Relaxed structures: V(110) on Nb2C(0001) (anti-CdI2 structure)

The metal film is strained to fit the substrate, and the learned potential PET-MAD placed it. DFT then relaxed the substrate's upper half and the film's two nearest planes, with the rest of the film rigid.

The interface (16 C, 32 Nb and 44 V atoms), relaxed in r2SCAN+rVV10:
92
Lattice="6.2539 0 0 0 10.832 0 0 0 27.323" pbc="T T F"
Nb 1.563 0.903 5.5
Nb 4.69 0.903 5.5
Nb 0 3.611 5.5
Nb 3.127 3.611 5.5
Nb 1.563 6.319 5.5
Nb 4.69 6.319 5.5
Nb 0 9.027 5.5
Nb 3.127 9.027 5.5
C 0 0 6.696
C 3.127 0 6.696
C 1.564 2.708 6.696
C 4.691 2.708 6.696
C 0 5.416 6.696
C 3.127 5.416 6.696
C 1.564 8.124 6.696
C 4.69 8.124 6.696
Nb 0 1.805 7.938
Nb 3.127 1.805 7.938
Nb 1.563 4.513 7.938
Nb 4.69 4.513 7.938
Nb 0 7.221 7.938
Nb 3.127 7.221 7.938
Nb 1.563 9.929 7.938
Nb 4.69 9.929 7.938
Nb 1.557 6.321 10.432
Nb 4.69 6.311 10.437
Nb 3.116 9.027 10.433
Nb 6.247 9.04 10.442
Nb 1.543 0.907 10.455
Nb 4.675 0.902 10.456
Nb 0 3.609 10.461
Nb 3.123 3.601 10.452
C 3.126 5.41 11.645
C 4.675 8.128 11.647
C 6.231 0.011 11.69
C 1.573 2.706 11.689
C 4.681 2.715 11.678
C 0.003 5.436 11.659
C 1.556 8.109 11.651
C 3.103 10.809 11.671
Nb 3.132 1.751 12.934
Nb 6.234 1.848 12.939
Nb 4.7 4.538 12.927
Nb 1.571 4.553 12.923
Nb 3.13 7.188 12.91
Nb 6.225 7.258 12.924
Nb 1.526 9.883 12.928
Nb 4.669 9.908 12.938
V 4.473 0.476 15.31
V 4.796 3.165 15.322
V 3.042 5.251 15.286
V 5.363 6.202 15.295
V 1.532 7.203 15.256
V 3.9 8.291 15.302
V 6.249 9.172 15.262
V 0.48 1.146 15.415
V 2.515 2.462 15.394
V 0.661 4.213 15.365
V 2.344 10.261 15.392
V 3.46 6.77 17.447
V 5.809 7.699 17.446
V 2.377 0.834 17.517
V 4.633 1.828 17.474
V 0.634 2.803 17.517
V 2.879 3.814 17.484
V 5.155 4.796 17.461
V 1.183 5.757 17.486
V 1.827 8.713 17.485
V 4.113 9.666 17.46
V 0.123 10.655 17.483
V 4.347 0.343 19.6
V 0.367 1.328 19.6
V 2.641 2.312 19.6
V 4.915 3.297 19.6
V 0.936 4.282 19.6
V 3.21 5.267 19.6
V 5.484 6.251 19.6
V 1.504 7.236 19.6
V 3.778 8.221 19.6
V 6.052 9.205 19.6
V 2.073 10.19 19.6
V 2.357 0.835 21.704
V 4.631 1.82 21.704
V 0.651 2.805 21.704
V 2.926 3.789 21.704
V 5.2 4.774 21.704
V 1.22 5.759 21.704
V 3.494 6.744 21.704
V 5.768 7.728 21.704
V 1.789 8.713 21.704
V 4.063 9.698 21.704
V 0.083 10.682 21.704

The substrate's slab alone (16 C and 32 Nb atoms), relaxed in r2SCAN+rVV10:
48
Lattice="6.2539 0 0 0 10.832 0 0 0 27.323" pbc="T T F"
Nb 1.563 0.903 5.5
Nb 4.69 0.903 5.5
Nb 0 3.611 5.5
Nb 3.127 3.611 5.5
Nb 1.563 6.319 5.5
Nb 4.69 6.319 5.5
Nb 0 9.027 5.5
Nb 3.127 9.027 5.5
C 0 0 6.696
C 3.127 0 6.696
C 1.564 2.708 6.696
C 4.691 2.708 6.696
C 0 5.416 6.696
C 3.127 5.416 6.696
C 1.564 8.124 6.696
C 4.69 8.124 6.696
Nb 0 1.805 7.938
Nb 3.127 1.805 7.938
Nb 1.563 4.513 7.938
Nb 4.69 4.513 7.938
Nb 0 7.221 7.938
Nb 3.127 7.221 7.938
Nb 1.563 9.929 7.938
Nb 4.69 9.929 7.938
Nb 1.565 0.909 10.458
Nb 4.692 0.909 10.458
Nb 0.001 3.617 10.458
Nb 3.128 3.617 10.458
Nb 1.565 6.325 10.458
Nb 4.692 6.325 10.458
Nb 0.001 9.034 10.458
Nb 3.128 9.034 10.458
C 0.001 0.007 11.697
C 3.128 0.007 11.697
C 1.565 2.715 11.697
C 4.692 2.715 11.697
C 0.001 5.423 11.697
C 3.128 5.423 11.697
C 1.565 8.131 11.697
C 4.692 8.131 11.697
Nb 0.001 1.812 12.895
Nb 3.128 1.812 12.895
Nb 1.565 4.52 12.895
Nb 4.692 4.52 12.895
Nb 0.001 7.228 12.895
Nb 3.128 7.228 12.895
Nb 1.565 9.936 12.895
Nb 4.692 9.936 12.895

The strained film alone (44 V atoms), relaxed in r2SCAN+rVV10:
44
Lattice="6.2539 0 0 0 10.832 0 0 0 27.323" pbc="T T F"
V 4.246 0.285 15.179
V 0.267 1.27 15.179
V 2.541 2.255 15.179
V 4.815 3.24 15.179
V 0.835 4.224 15.179
V 3.109 5.209 15.179
V 5.383 6.194 15.179
V 1.404 7.178 15.179
V 3.678 8.163 15.179
V 5.952 9.148 15.179
V 1.972 10.133 15.179
V 2.256 0.778 17.201
V 4.53 1.762 17.201
V 0.55 2.747 17.201
V 2.825 3.732 17.201
V 5.099 4.716 17.201
V 1.119 5.701 17.201
V 3.393 6.686 17.201
V 5.667 7.671 17.201
V 1.687 8.655 17.201
V 3.962 9.64 17.201
V 6.236 10.625 17.201
V 4.246 0.285 19.314
V 0.267 1.269 19.314
V 2.541 2.254 19.314
V 4.815 3.239 19.314
V 0.835 4.224 19.314
V 3.109 5.208 19.314
V 5.384 6.193 19.314
V 1.404 7.178 19.314
V 3.678 8.163 19.314
V 5.952 9.147 19.314
V 1.972 10.132 19.314
V 2.257 0.777 21.418
V 4.531 1.762 21.418
V 0.551 2.747 21.418
V 2.825 3.731 21.418
V 5.099 4.716 21.418
V 1.12 5.701 21.418
V 3.394 6.685 21.418
V 5.668 7.67 21.418
V 1.688 8.655 21.418
V 3.962 9.64 21.418
V 6.236 10.624 21.418
